Relaxed structures: Fd-3m LaRu2(111) on Fm-3m NaCl(100)

3 cells of LaRu2(111) on 5 of NaCl(100), with [10-1] along [001]; the film is strained by +2.5% and −1.3% in the plane and −0.5% along its normal. The learned potential PET-MAD placed the film on the substrate, for up to three pairs of terminations. DFT then relaxed up to 6 Å on each side of the interface, with the rest of the substrate held and the rest of the film rigid, and the same atoms of each slab alone.

The interface (35 Cl, 18 La, 35 Na and 36 Ru atoms), relaxed in r2SCAN+rVV10:
124
Lattice="3.9255 3.9255 0 -11.7764 7.8509 0 0 0 44.8" pbc="T T F"
Cl -1.96 1.96 6.597
Cl -5.885 5.886 6.597
Cl -1.96 5.886 6.597
Cl -9.811 9.811 6.597
Cl -5.885 9.811 6.597
Na -3.922 3.925 6.703
Na 0.003 3.925 6.703
Na -11.773 7.85 6.703
Na -7.848 7.85 6.703
Na -3.922 7.85 6.703
Na -1.952 1.968 9.411
Cl -3.923 3.925 9.442
Cl 0.002 3.925 9.442
Na -5.877 5.893 9.411
Na -1.952 5.893 9.411
Cl -11.774 7.85 9.442
Cl -7.848 7.85 9.442
Cl -3.923 7.85 9.442
Na -9.803 9.819 9.411
Na -5.877 9.819 9.411
Na 0 0 12.209
Cl -1.963 1.963 12.209
Cl 1.963 1.963 12.209
Na -3.925 3.925 12.209
Na 0 3.925 12.209
Cl -5.888 5.888 12.209
Cl -1.963 5.888 12.209
Na -7.851 7.851 12.209
Na -3.926 7.851 12.209
Cl -5.888 9.814 12.209
Cl 0 0 14.985
Na -1.963 1.963 14.985
Na 1.963 1.963 14.985
Cl -3.925 3.925 14.985
Cl 0 3.925 14.985
Na -5.888 5.888 14.985
Na -1.963 5.888 14.985
Cl -7.851 7.851 14.985
Cl -3.926 7.851 14.985
Na -5.888 9.814 14.985
Na 0 0 17.761
Cl -1.963 1.963 17.761
Cl 1.963 1.963 17.761
Na -3.925 3.925 17.761
Na 0 3.925 17.761
Cl -5.888 5.888 17.761
Cl -1.963 5.888 17.761
Na -7.851 7.851 17.761
Na -3.926 7.851 17.761
Cl -5.888 9.814 17.761
Na -1.94 2.112 20.522
Cl -3.887 3.997 20.511
Cl -3.972 7.841 20.517
Na -5.986 9.764 20.483
Cl -0.031 0.029 20.554
Cl 0.098 3.995 20.552
Na -5.885 5.82 20.577
Na -1.909 5.947 20.629
Cl -7.922 7.766 20.582
Na -9.806 9.801 20.578
Na 0.223 4.235 23.25
Na -4.125 7.789 23.157
Cl -6.168 9.645 23.206
Na -0.055 0.069 23.281
Cl -1.759 2.248 23.298
Na -8.105 7.535 23.408
Cl -6.008 5.824 23.54
Cl -1.725 6.248 23.506
Cl -9.789 9.785 23.56
Na -3.29 4.541 24.816
Ru -5.373 7.032 26.025
Ru -10.24 8.721 25.965
Ru -0.261 5.582 26.057
La -2.385 7.916 26.139
La -7.229 9.563 26.101
La -0.908 2.396 26.188
Ru -3.568 3.351 27.748
Ru 1.137 4.589 27.775
Ru -1.795 5.15 27.79
Ru -4.203 5.777 27.759
Ru -6.981 6.569 27.812
Ru -9.277 7.29 27.755
Ru -4.814 8.627 27.8
Ru 1.871 2.252 27.888
Ru 3.749 3.974 27.86
La -2.185 7.827 29.537
La -7.314 9.194 29.535
La -0.894 2.576 29.554
Ru 2.159 3.385 30.188
Ru -3.045 4.795 30.158
Ru -8.172 6.173 30.173
La 0.055 5.584 30.583
La -5.145 6.907 30.595
La -10.386 8.192 30.613
Ru -1.144 0.947 32.314
Ru 0.759 2.846 32.306
Ru -1.894 3.589 32.259
Ru -4.475 4.155 32.306
Ru -7.128 4.898 32.259
Ru -2.452 6.181 32.314
Ru -7.686 7.489 32.314
Ru -5.784 9.389 32.306
Ru -8.437 10.132 32.259
La 0.214 5.414 33.918
La -5.02 6.723 33.918
La -10.254 8.031 33.918
Ru -0.644 2.35 34.527
Ru -1.952 7.584 34.527
Ru -7.186 8.893 34.527
La 2.41 3.205 34.994
La -2.823 4.514 34.994
La -8.057 5.822 34.994
Ru 0.308 1.352 36.651
Ru -0.169 3.951 36.749
Ru -5.403 5.26 36.749
Ru -1 6.586 36.651
Ru -6.234 7.895 36.651
Ru -6.711 10.494 36.749
Ru -2.256 1.822 36.757
Ru -3.564 7.056 36.757
Ru -8.799 8.365 36.757
La 2.698 2.834 38.242
La -2.536 4.143 38.242
La -7.77 5.451 38.242

The strained slab of Fd-3m LaRu2(111) alone (18 La and 36 Ru atoms), relaxed in r2SCAN+rVV10:
54
Lattice="3.9255 3.9255 0 -11.7764 7.8509 0 0 0 25.6" pbc="T T F"
La -1.129 2.711 6.717
Ru -0.264 5.761 6.738
Ru -5.498 7.07 6.738
La -2.437 7.945 6.717
Ru -10.732 8.378 6.738
La -7.671 9.253 6.717
Ru 1.568 2.129 8.44
Ru -3.666 3.437 8.44
Ru 3.369 3.932 8.437
Ru 0.969 4.532 8.418
Ru -1.865 5.241 8.437
Ru -4.264 5.841 8.418
Ru -7.099 6.549 8.437
Ru -9.498 7.149 8.418
Ru -4.974 8.671 8.44
La -1.058 2.629 10.181
La -2.366 7.863 10.181
La -7.6 9.171 10.181
Ru 1.986 3.513 10.826
Ru -3.247 4.821 10.826
Ru -8.481 6.13 10.826
La -0.134 5.625 11.233
La -5.367 6.934 11.233
La -10.601 8.242 11.233
Ru 0.566 2.897 12.949
Ru -2.087 3.64 12.903
Ru -4.668 4.205 12.949
Ru -7.32 4.948 12.903
Ru -5.976 9.439 12.949
Ru -8.629 10.182 12.903
Ru -1.336 0.997 12.958
Ru -2.645 6.231 12.958
Ru -7.879 7.54 12.958
La 0.022 5.465 14.562
La -5.212 6.773 14.562
La -10.446 8.082 14.562
Ru -0.836 2.401 15.171
Ru -2.145 7.635 15.171
Ru -7.379 8.943 15.171
La 2.218 3.256 15.638
La -3.016 4.564 15.638
La -8.25 5.873 15.638
Ru 0.116 1.403 17.294
Ru -1.193 6.637 17.294
Ru -6.427 7.945 17.294
Ru -2.449 1.873 17.401
Ru -0.361 4.002 17.393
Ru -5.595 5.31 17.393
Ru -3.757 7.107 17.401
Ru -8.991 8.415 17.401
Ru -6.903 10.544 17.393
La 2.506 2.885 18.885
La -2.728 4.193 18.885
La -7.962 5.502 18.885

The interface (35 Cl, 18 La, 35 Na and 36 Ru atoms), relaxed in r2SCAN+rVV10:
124
Lattice="3.9255 3.9255 0 -11.7764 7.8509 0 0 0 44.8" pbc="T T F"
Cl -1.96 1.96 6.61
Cl -5.885 5.886 6.61
Cl -1.96 5.886 6.61
Cl -9.811 9.811 6.61
Cl -5.885 9.811 6.61
Na -3.922 3.925 6.716
Na 0.003 3.925 6.716
Na -11.773 7.85 6.716
Na -7.848 7.85 6.716
Na -3.922 7.85 6.716
Na -1.952 1.968 9.424
Na -5.877 5.893 9.424
Na -1.952 5.893 9.424
Na -9.803 9.819 9.424
Na -5.877 9.819 9.424
Cl -3.923 3.925 9.455
Cl 0.002 3.925 9.455
Cl -11.774 7.85 9.455
Cl -7.848 7.85 9.455
Cl -3.923 7.85 9.455
Na 0 0 12.222
Cl -1.963 1.963 12.222
Cl 1.963 1.963 12.222
Na -3.925 3.925 12.222
Na 0 3.925 12.222
Cl -5.888 5.888 12.222
Cl -1.963 5.888 12.222
Na -7.851 7.851 12.222
Na -3.926 7.851 12.222
Cl -5.888 9.814 12.222
Cl 0 0 14.998
Na -1.963 1.963 14.998
Na 1.963 1.963 14.998
Cl -3.925 3.925 14.998
Cl 0 3.925 14.998
Na -5.888 5.888 14.998
Na -1.963 5.888 14.998
Cl -7.851 7.851 14.998
Cl -3.926 7.851 14.998
Na -5.888 9.814 14.998
Na 0 0 17.774
Cl -1.963 1.963 17.774
Cl 1.963 1.963 17.774
Na -3.925 3.925 17.774
Na 0 3.925 17.774
Cl -5.888 5.888 17.774
Cl -1.963 5.888 17.774
Na -7.851 7.851 17.774
Na -3.926 7.851 17.774
Cl -5.888 9.814 17.774
Na -2.023 5.825 20.495
Cl -3.939 7.829 20.531
Na -5.809 9.884 20.494
Na -2.006 1.91 20.596
Na 2.021 2.046 20.557
Cl -3.987 3.855 20.605
Cl -0.051 3.885 20.569
Na -5.909 5.87 20.598
Cl -11.699 7.914 20.581
Cl -7.789 7.943 20.556
Cl -2.157 5.712 23.24
Cl -5.64 9.982 23.228
Na -3.985 7.771 23.282
Cl -2.053 1.777 23.39
Cl 2.123 2.201 23.352
Na -0.212 3.785 23.364
Cl -5.991 5.886 23.364
Na -11.445 8.02 23.407
Na -7.634 8.176 23.353
Na -4.164 3.701 23.532
La 2.06 3.833 26.082
La -8.518 6.197 26.091
La -2.664 5.614 26.173
Ru -7.186 11.103 27.505
Ru -0.095 2.138 27.579
Ru -5.057 3.756 27.555
Ru -0.511 4.597 27.582
Ru -3.707 8.023 27.593
Ru -6.792 8.635 27.564
Ru -9.342 9.033 27.648
Ru -2.719 2.661 27.682
Ru -5.691 6.26 27.679
La 2.141 3.996 29.36
La -3.026 5.41 29.382
La -8.456 6.537 29.37
Ru 0.089 6.292 29.81
Ru -5.389 7.384 29.795
Ru -10.497 8.81 29.792
La -0.85 3.127 30.445
La -6.129 4.416 30.446
La -7.476 9.615 30.435
Ru 0.969 5.141 32.005
Ru -4.264 6.449 32.005
Ru -9.498 7.758 32.005
Ru -0.303 0.472 32.052
Ru 1.72 2.498 32.06
Ru -3.514 3.807 32.06
Ru -1.612 5.706 32.052
Ru -6.846 7.014 32.052
Ru -4.823 9.041 32.06
La -0.921 3.103 33.756
La -6.155 4.411 33.756
La -7.464 9.645 33.756
Ru 2.115 3.992 34.142
Ru -3.118 5.301 34.142
Ru -8.352 6.609 34.142
La -0.038 6.146 34.834
La -5.272 7.454 34.834
La -10.506 8.762 34.834
Ru -1.374 1.518 36.517
Ru 0.672 3.555 36.507
Ru -2.155 4.344 36.511
Ru -4.562 4.864 36.507
Ru -7.389 5.653 36.511
Ru -2.682 6.752 36.517
Ru -7.916 8.061 36.517
Ru -5.871 10.098 36.507
Ru -8.697 10.887 36.511
Ru -0.978 3.173 38.246
Ru -6.212 4.482 38.246
Ru -7.52 9.716 38.246
La -0.046 6.163 38.266
La -5.28 7.472 38.266
La -10.514 8.78 38.266

The strained slab of Fd-3m LaRu2(111) alone (18 La and 36 Ru atoms), relaxed in r2SCAN+rVV10:
54
Lattice="3.9255 3.9255 0 -11.7764 7.8509 0 0 0 25.6" pbc="T T F"
La 2.031 4.787 6.682
La -3.206 6.092 6.681
La -8.438 7.403 6.68
Ru 0.06 2.38 8.205
Ru -2.664 2.995 8.241
Ru -5.178 3.687 8.204
Ru -0.655 4.83 8.243
Ru -5.89 6.139 8.241
Ru -11.121 7.447 8.241
Ru -3.974 8.229 8.239
Ru -6.481 8.924 8.204
Ru -9.204 9.537 8.24
La 2.006 4.071 9.952
La -3.231 5.38 9.951
La -8.462 6.69 9.951
Ru -0.17 6.177 10.39
Ru -5.402 7.488 10.391
Ru -10.636 8.796 10.391
La -1.029 3.147 11.036
La -6.263 4.456 11.036
La -7.57 9.691 11.036
Ru 0.839 5.225 12.612
Ru -4.395 6.534 12.612
Ru -9.629 7.842 12.612
Ru -0.434 0.557 12.659
Ru 1.589 2.583 12.667
Ru -3.645 3.891 12.667
Ru -1.743 5.791 12.659
Ru -6.976 7.099 12.659
Ru -4.954 9.125 12.667
La -1.052 3.187 14.363
La -6.286 4.496 14.363
La -7.595 9.73 14.363
Ru 1.985 4.077 14.748
Ru -3.249 5.386 14.748
Ru -8.483 6.694 14.748
La -0.169 6.23 15.44
La -5.403 7.539 15.44
La -10.637 8.847 15.44
Ru -1.505 1.603 17.123
Ru 2.948 3.12 17.117
Ru 0.541 3.64 17.113
Ru -2.285 4.429 17.117
Ru -4.693 4.948 17.113
Ru -7.519 5.737 17.117
Ru -2.813 6.837 17.123
Ru -8.047 8.145 17.123
Ru -6.001 10.182 17.113
Ru -1.109 3.258 18.852
Ru -6.343 4.566 18.852
La -0.177 6.248 18.872
La -5.411 7.556 18.872
La -10.645 8.865 18.872
Ru -7.651 9.8 18.852
